Relaxed structures from a DFT study of Ru at the Σ11 (113)[1-10] symmetric tilt grain boundary in fcc Cu

They can include metastable forms and reference structures, such as a clean host or a free molecule. Learned potentials proposed many of the starting structures, and made any amorphous part.

A slab (Cu175Ru), relaxed in r2SCAN with the first 24 atoms held:
176
Lattice="5.0567 -8.3857 0 5.0567 8.3857 0 0 0 35.59" pbc="T T F"
Cu 3.157 -3.975 16.061
Cu 5.686 -3.975 16.061
Cu 1.893 0.218 16.061
Cu 4.422 0.218 16.061
Cu 6.95 0.218 16.061
Cu 9.479 0.218 16.061
Cu 3.157 4.411 16.061
Cu 5.686 4.411 16.061
Cu 5.686 -6.247 17.254
Cu 1.893 -2.054 17.254
Cu 4.422 -2.054 17.254
Cu 6.95 -2.054 17.254
Cu 3.158 2.139 17.254
Cu 5.686 2.139 17.254
Cu 8.214 2.139 17.254
Cu 4.422 6.332 17.254
Cu 3.157 -3.977 18.452
Cu 5.686 -3.977 18.452
Cu 1.893 0.216 18.452
Cu 4.422 0.216 18.452
Cu 6.95 0.216 18.452
Cu 9.479 0.216 18.452
Cu 3.157 4.409 18.452
Cu 5.686 4.409 18.452
Cu 4.449 -4.37 6.507
Cu 6.977 -4.37 6.507
Cu 0.656 -0.177 6.508
Cu 3.184 -0.177 6.507
Cu 5.713 -0.177 6.508
Cu 8.241 -0.177 6.508
Cu 4.448 4.016 6.507
Cu 6.977 4.016 6.508
Cu 4.449 -6.657 7.433
Cu 3.184 -2.464 7.432
Cu 5.713 -2.464 7.432
Cu 8.241 -2.464 7.432
Cu 1.92 1.729 7.43
Cu 4.448 1.729 7.433
Cu 6.977 1.729 7.433
Cu 5.713 5.922 7.432
Cu 3.182 -4.776 8.56
Cu 5.711 -4.776 8.56
Cu 1.918 -0.583 8.56
Cu 4.446 -0.583 8.56
Cu 6.975 -0.583 8.56
Cu 9.504 -0.583 8.56
Cu 3.182 3.61 8.56
Cu 5.711 3.61 8.56
Cu 5.709 -7.044 9.624
Cu 1.915 -2.851 9.625
Cu 4.444 -2.851 9.624
Cu 6.972 -2.851 9.625
Cu 3.179 1.342 9.624
Cu 5.708 1.342 9.625
Cu 8.236 1.342 9.625
Cu 4.443 5.535 9.624
Cu 4.44 -5.135 10.71
Cu 6.968 -5.134 10.709
Cu 0.647 -0.941 10.71
Cu 3.175 -0.941 10.71
Cu 5.704 -0.942 10.71
Cu 8.232 -0.942 10.71
Cu 4.44 3.251 10.71
Cu 6.968 3.252 10.71
Cu 3.171 -3.224 11.782
Cu 5.699 -3.225 11.782
Cu 1.906 0.968 11.783
Cu 4.434 0.968 11.781
Cu 6.963 0.968 11.783
Cu 9.492 0.968 11.782
Cu 3.171 5.161 11.782
Cu 5.699 5.161 11.782
Cu 5.695 -5.515 12.87
Cu 1.902 -1.323 12.871
Cu 4.431 -1.322 12.871
Cu 6.959 -1.323 12.871
Cu 3.166 2.871 12.87
Cu 5.695 2.871 12.872
Cu 8.223 2.871 12.872
Cu 4.431 7.064 12.871
Cu 4.427 -3.604 13.928
Cu 6.955 -3.605 13.928
Cu 0.635 0.588 13.929
Cu 3.163 0.588 13.929
Cu 5.691 0.589 13.928
Cu 8.22 0.588 13.928
Cu 4.427 4.781 13.928
Cu 6.956 4.781 13.928
Cu 4.426 -5.892 15.046
Cu 3.161 -1.7 15.046
Cu 5.69 -1.7 15.046
Cu 8.218 -1.7 15.046
Cu 1.897 2.493 15.046
Cu 4.425 2.493 15.045
Cu 6.953 2.493 15.048
Cu 5.689 6.685 15.046
Cu 4.427 -5.894 19.462
Cu 3.161 -1.702 19.46
Cu 5.691 -1.702 19.463
Cu 8.218 -1.702 19.462
Cu 1.897 2.49 19.464
Cu 4.423 2.492 19.462
Cu 6.954 2.493 19.46
Cu 5.689 6.684 19.46
Cu 4.429 -3.604 20.587
Cu 6.957 -3.607 20.588
Cu 0.636 0.587 20.587
Cu 3.165 0.587 20.587
Cu 5.696 0.588 20.582
Cu 8.22 0.588 20.582
Cu 4.429 4.781 20.588
Cu 6.958 4.781 20.588
Cu 5.696 -5.515 21.64
Cu 1.904 -1.323 21.632
Cu 4.433 -1.324 21.634
Cu 6.961 -1.323 21.636
Cu 3.168 2.87 21.639
Cu 5.696 2.869 21.632
Cu 8.225 2.869 21.632
Cu 4.431 7.061 21.637
Cu 3.172 -3.224 22.733
Cu 5.701 -3.224 22.737
Cu 1.908 0.971 22.73
Cu 4.439 0.968 22.728
Cu 6.965 0.964 22.732
Cu 9.489 0.967 22.73
Cu 3.17 5.161 22.738
Cu 5.699 5.162 22.733
Cu 4.436 -5.13 23.796
Cu 6.968 -5.132 23.805
Cu 0.649 -0.94 23.795
Cu 3.175 -0.941 23.795
Cu 5.702 -0.939 23.802
Cu 8.234 -0.938 23.802
Cu 4.442 3.256 23.797
Cu 6.968 3.251 23.789
Cu 5.699 -7.044 24.875
Cu 1.914 -2.854 24.886
Cu 4.44 -2.842 24.89
Cu 6.972 -2.845 24.892
Cu 3.188 1.339 24.875
Cu 5.709 1.346 24.884
Cu 8.233 1.347 24.885
Cu 4.446 5.546 24.892
Cu 3.176 -4.759 25.961
Cu 5.697 -4.744 25.964
Cu 1.919 -0.588 25.959
Cu 4.446 -0.567 25.97
Cu 6.975 -0.564 25.964
Cu 9.502 -0.565 25.972
Cu 3.193 3.639 25.963
Cu 5.715 3.623 25.961
Cu 4.424 -6.687 27.044
Cu 3.186 -2.497 27.041
Cu 5.713 -2.486 27.042
Cu 8.24 -2.487 27.042
Cu 4.475 1.698 27.043
Cu 6.979 1.696 27.032
Cu 5.711 5.888 27.04
Ru 1.919 1.707 27.086
Cu 4.436 -4.379 28.161
Cu 6.977 -4.351 28.186
Cu 0.648 -0.203 28.186
Cu 3.194 -0.203 28.185
Cu 5.718 -0.183 28.166
Cu 8.24 -0.183 28.167
Cu 4.465 4.004 28.159
Cu 6.98 4.003 28.16
Cu 1.922 -2.108 29.098
Cu 4.459 -2.103 29.099
Cu 6.978 -2.071 29.1
Cu 3.217 2.124 29.149
Cu 5.734 2.099 29.101
Cu 8.226 2.1 29.103
Cu 4.441 6.28 29.098
Cu 5.683 -6.263 29.151

A slab (Cu175Ru, net moment 1.4 μB), relaxed in r2SCAN with the first 24 atoms held:
176
Lattice="5.0567 -8.3857 0 5.0567 8.3857 0 0 0 35.59" pbc="T T F"
Cu 3.157 -3.975 16.061
Cu 5.686 -3.975 16.061
Cu 1.893 0.218 16.061
Cu 4.422 0.218 16.061
Cu 6.95 0.218 16.061
Cu 9.479 0.218 16.061
Cu 3.157 4.411 16.061
Cu 5.686 4.411 16.061
Cu 5.686 -6.247 17.254
Cu 1.893 -2.054 17.254
Cu 4.422 -2.054 17.254
Cu 6.95 -2.054 17.254
Cu 3.158 2.139 17.254
Cu 5.686 2.139 17.254
Cu 8.214 2.139 17.254
Cu 4.422 6.332 17.254
Cu 3.157 -3.977 18.452
Cu 5.686 -3.977 18.452
Cu 1.893 0.216 18.452
Cu 4.422 0.216 18.452
Cu 6.95 0.216 18.452
Cu 9.479 0.216 18.452
Cu 3.157 4.409 18.452
Cu 5.686 4.409 18.452
Cu 4.448 -4.37 6.507
Cu 6.976 -4.37 6.507
Cu 0.655 -0.177 6.507
Cu 3.184 -0.177 6.507
Cu 5.712 -0.177 6.507
Cu 8.241 -0.178 6.507
Cu 4.448 4.016 6.507
Cu 6.976 4.016 6.507
Cu 4.448 -6.657 7.431
Cu 3.184 -2.464 7.431
Cu 5.712 -2.465 7.432
Cu 8.24 -2.465 7.432
Cu 1.92 1.728 7.432
Cu 4.448 1.728 7.432
Cu 6.976 1.728 7.432
Cu 5.712 5.921 7.431
Cu 3.182 -4.776 8.56
Cu 5.71 -4.776 8.56
Cu 1.918 -0.583 8.56
Cu 4.446 -0.584 8.56
Cu 6.974 -0.584 8.56
Cu 9.502 -0.583 8.56
Cu 3.182 3.609 8.56
Cu 5.71 3.609 8.56
Cu 5.707 -7.044 9.624
Cu 1.915 -2.851 9.624
Cu 4.443 -2.851 9.624
Cu 6.972 -2.852 9.624
Cu 3.179 1.341 9.624
Cu 5.707 1.341 9.624
Cu 8.236 1.341 9.624
Cu 4.443 5.534 9.624
Cu 4.439 -5.135 10.71
Cu 6.968 -5.134 10.71
Cu 0.647 -0.942 10.709
Cu 3.175 -0.942 10.71
Cu 5.704 -0.942 10.71
Cu 8.232 -0.942 10.71
Cu 4.439 3.251 10.71
Cu 6.968 3.251 10.71
Cu 3.17 -3.225 11.782
Cu 5.698 -3.225 11.782
Cu 1.906 0.968 11.781
Cu 4.434 0.968 11.783
Cu 6.963 0.968 11.782
Cu 9.491 0.968 11.782
Cu 3.17 5.161 11.782
Cu 5.699 5.161 11.782
Cu 5.695 -5.515 12.871
Cu 1.902 -1.322 12.87
Cu 4.43 -1.322 12.871
Cu 6.959 -1.322 12.871
Cu 3.166 2.871 12.871
Cu 5.695 2.87 12.871
Cu 8.223 2.87 12.871
Cu 4.431 7.063 12.871
Cu 4.427 -3.605 13.928
Cu 6.955 -3.605 13.928
Cu 0.635 0.588 13.928
Cu 3.163 0.588 13.928
Cu 5.691 0.588 13.928
Cu 8.22 0.588 13.928
Cu 4.427 4.781 13.929
Cu 6.955 4.781 13.927
Cu 4.425 -5.893 15.046
Cu 3.16 -1.7 15.046
Cu 5.689 -1.7 15.046
Cu 8.218 -1.7 15.046
Cu 1.897 2.493 15.046
Cu 4.425 2.493 15.046
Cu 6.953 2.493 15.046
Cu 5.69 6.686 15.046
Cu 4.426 -5.894 19.463
Cu 3.161 -1.701 19.461
Cu 5.689 -1.702 19.46
Cu 8.218 -1.701 19.46
Cu 1.896 2.492 19.461
Cu 4.425 2.491 19.463
Cu 6.954 2.492 19.461
Cu 5.689 6.684 19.461
Cu 4.43 -3.605 20.586
Cu 6.957 -3.606 20.586
Cu 0.637 0.588 20.587
Cu 3.164 0.588 20.586
Cu 5.694 0.588 20.586
Cu 8.22 0.588 20.586
Cu 4.428 4.78 20.586
Cu 6.957 4.781 20.587
Cu 5.697 -5.516 21.638
Cu 1.903 -1.324 21.635
Cu 4.433 -1.322 21.632
Cu 6.96 -1.324 21.633
Cu 3.167 2.87 21.637
Cu 5.696 2.87 21.635
Cu 8.225 2.87 21.635
Cu 4.431 7.063 21.632
Cu 3.172 -3.227 22.732
Cu 5.699 -3.225 22.733
Cu 1.907 0.969 22.732
Cu 4.437 0.968 22.734
Cu 6.964 0.968 22.734
Cu 9.491 0.967 22.732
Cu 3.171 5.162 22.732
Cu 5.698 5.159 22.731
Cu 4.444 -5.132 23.803
Cu 6.968 -5.127 23.805
Cu 0.646 -0.941 23.792
Cu 3.175 -0.942 23.791
Cu 5.705 -0.942 23.798
Cu 8.231 -0.941 23.799
Cu 4.435 3.253 23.805
Cu 6.967 3.252 23.796
Cu 5.709 -7.038 24.882
Cu 1.914 -2.852 24.881
Cu 4.442 -2.848 24.883
Cu 6.971 -2.849 24.886
Cu 3.177 1.346 24.881
Cu 5.707 1.346 24.886
Cu 8.236 1.347 24.886
Cu 4.444 5.537 24.884
Cu 3.182 -4.762 25.962
Cu 5.712 -4.759 25.988
Cu 1.917 -0.571 25.954
Cu 4.44 -0.563 25.954
Cu 6.974 -0.561 25.963
Cu 9.508 -0.561 25.954
Cu 3.18 3.625 25.987
Cu 5.71 3.623 25.962
Cu 4.449 -6.689 27.034
Cu 3.181 -2.495 27.031
Cu 5.702 -2.466 27.022
Cu 8.248 -2.467 27.023
Cu 1.919 1.684 27.034
Cu 4.445 1.695 27.032
Cu 6.976 1.705 27.032
Cu 5.713 5.89 27.031
Cu 4.422 -4.386 28.174
Cu 0.655 -0.201 28.152
Cu 3.184 -0.202 28.15
Cu 5.704 -0.17 28.157
Cu 8.25 -0.17 28.157
Cu 4.478 4 28.174
Cu 6.979 4.005 28.15
Ru 6.978 -4.354 28.256
Cu 5.689 -6.328 29.118
Cu 1.92 -2.099 29.087
Cu 4.459 -2.098 29.089
Cu 6.976 -2.021 29.123
Cu 3.21 2.057 29.118
Cu 5.722 2.095 29.091
Cu 8.233 2.096 29.093
Cu 4.436 6.287 29.088

A slab (Cu175Ru, net moment 1.8 μB), relaxed in r2SCAN with the first 24 atoms held:
176
Lattice="5.0567 -8.3857 0 5.0567 8.3857 0 0 0 35.59" pbc="T T F"
Cu 3.157 -3.975 16.061
Cu 5.686 -3.975 16.061
Cu 1.893 0.218 16.061
Cu 4.422 0.218 16.061
Cu 6.95 0.218 16.061
Cu 9.479 0.218 16.061
Cu 3.157 4.411 16.061
Cu 5.686 4.411 16.061
Cu 5.686 -6.247 17.254
Cu 1.893 -2.054 17.254
Cu 4.422 -2.054 17.254
Cu 6.95 -2.054 17.254
Cu 3.158 2.139 17.254
Cu 5.686 2.139 17.254
Cu 8.214 2.139 17.254
Cu 4.422 6.332 17.254
Cu 3.157 -3.977 18.452
Cu 5.686 -3.977 18.452
Cu 1.893 0.216 18.452
Cu 4.422 0.216 18.452
Cu 6.95 0.216 18.452
Cu 9.479 0.216 18.452
Cu 3.157 4.409 18.452
Cu 5.686 4.409 18.452
Cu 4.448 -4.37 6.507
Cu 6.977 -4.37 6.507
Cu 0.655 -0.177 6.508
Cu 3.184 -0.177 6.507
Cu 5.712 -0.177 6.507
Cu 8.241 -0.177 6.507
Cu 4.448 4.015 6.507
Cu 6.977 4.015 6.507
Cu 4.448 -6.657 7.432
Cu 3.184 -2.464 7.432
Cu 5.712 -2.464 7.432
Cu 8.241 -2.464 7.432
Cu 1.92 1.728 7.432
Cu 4.448 1.728 7.432
Cu 6.977 1.728 7.432
Cu 5.712 5.921 7.431
Cu 3.182 -4.776 8.56
Cu 5.71 -4.776 8.56
Cu 1.918 -0.584 8.56
Cu 4.446 -0.584 8.56
Cu 6.974 -0.583 8.56
Cu 9.503 -0.584 8.56
Cu 3.182 3.609 8.56
Cu 5.71 3.609 8.559
Cu 5.707 -7.044 9.623
Cu 1.915 -2.852 9.624
Cu 4.443 -2.851 9.624
Cu 6.972 -2.851 9.624
Cu 3.179 1.341 9.625
Cu 5.707 1.341 9.624
Cu 8.236 1.341 9.625
Cu 4.443 5.534 9.624
Cu 4.439 -5.135 10.71
Cu 6.968 -5.135 10.71
Cu 0.647 -0.942 10.71
Cu 3.175 -0.942 10.71
Cu 5.704 -0.942 10.709
Cu 8.232 -0.942 10.71
Cu 4.439 3.251 10.709
Cu 6.968 3.251 10.709
Cu 3.17 -3.225 11.782
Cu 5.699 -3.225 11.782
Cu 1.905 0.968 11.782
Cu 4.434 0.968 11.782
Cu 6.963 0.968 11.782
Cu 9.491 0.968 11.782
Cu 3.17 5.161 11.782
Cu 5.699 5.161 11.782
Cu 5.695 -5.515 12.87
Cu 1.902 -1.322 12.871
Cu 4.431 -1.322 12.87
Cu 6.959 -1.322 12.87
Cu 3.167 2.87 12.871
Cu 5.695 2.871 12.87
Cu 8.223 2.87 12.871
Cu 4.43 7.063 12.871
Cu 4.427 -3.605 13.928
Cu 6.955 -3.605 13.928
Cu 0.634 0.588 13.928
Cu 3.163 0.588 13.928
Cu 5.691 0.588 13.928
Cu 8.22 0.588 13.928
Cu 4.426 4.781 13.928
Cu 6.955 4.781 13.928
Cu 4.425 -5.893 15.046
Cu 3.161 -1.7 15.046
Cu 5.689 -1.7 15.046
Cu 8.218 -1.7 15.046
Cu 1.897 2.493 15.046
Cu 4.425 2.493 15.046
Cu 6.953 2.493 15.046
Cu 5.689 6.685 15.046
Cu 4.424 -5.894 19.461
Cu 3.161 -1.701 19.461
Cu 5.69 -1.701 19.461
Cu 8.217 -1.701 19.461
Cu 1.897 2.491 19.461
Cu 4.425 2.491 19.462
Cu 6.954 2.491 19.462
Cu 5.689 6.684 19.461
Cu 4.429 -3.604 20.587
Cu 6.957 -3.605 20.587
Cu 0.636 0.589 20.586
Cu 3.165 0.588 20.587
Cu 5.693 0.587 20.584
Cu 8.222 0.588 20.587
Cu 4.428 4.78 20.587
Cu 6.958 4.781 20.586
Cu 5.696 -5.516 21.636
Cu 1.904 -1.323 21.633
Cu 4.432 -1.324 21.634
Cu 6.96 -1.324 21.634
Cu 3.166 2.87 21.637
Cu 5.696 2.87 21.633
Cu 8.226 2.87 21.637
Cu 4.432 7.062 21.633
Cu 3.172 -3.225 22.734
Cu 5.699 -3.226 22.735
Cu 1.907 0.967 22.733
Cu 4.437 0.969 22.73
Cu 6.962 0.969 22.73
Cu 9.491 0.967 22.733
Cu 3.17 5.161 22.734
Cu 5.699 5.161 22.732
Cu 4.44 -5.131 23.804
Cu 6.966 -5.131 23.804
Cu 0.647 -0.941 23.796
Cu 3.178 -0.941 23.797
Cu 5.704 -0.94 23.799
Cu 8.228 -0.94 23.796
Cu 4.44 3.253 23.796
Cu 6.966 3.253 23.797
Cu 5.707 -7.037 24.878
Cu 1.917 -2.849 24.884
Cu 4.445 -2.847 24.89
Cu 6.97 -2.846 24.891
Cu 3.183 1.344 24.882
Cu 5.707 1.341 24.885
Cu 8.231 1.346 24.882
Cu 4.441 5.537 24.884
Cu 3.18 -4.756 25.964
Cu 5.71 -4.756 25.978
Cu 1.921 -0.568 25.954
Cu 4.447 -0.565 25.969
Cu 6.976 -0.564 25.969
Cu 9.501 -0.567 25.954
Cu 3.182 3.628 25.963
Cu 5.709 3.622 25.959
Cu 4.438 -6.683 27.018
Cu 3.183 -2.483 27.033
Cu 5.712 -2.486 27.039
Cu 8.242 -2.483 27.033
Cu 1.926 1.702 27.017
Cu 4.449 1.705 27.035
Cu 6.973 1.705 27.035
Cu 5.713 5.887 27.023
Cu 0.657 -0.217 28.136
Cu 4.441 -4.363 28.177
Cu 6.981 -4.362 28.176
Cu 3.179 -0.164 28.175
Cu 5.714 -0.172 28.163
Cu 8.249 -0.164 28.176
Cu 4.451 4.018 28.154
Cu 6.972 4.018 28.155
Cu 1.922 -2.091 29.085
Cu 4.447 -2.07 29.087
Cu 6.98 -2.07 29.087
Cu 3.212 2.126 29.112
Cu 5.71 2.113 29.095
Cu 8.207 2.125 29.111
Cu 4.449 6.294 29.085
Ru 5.71 -6.336 29.156
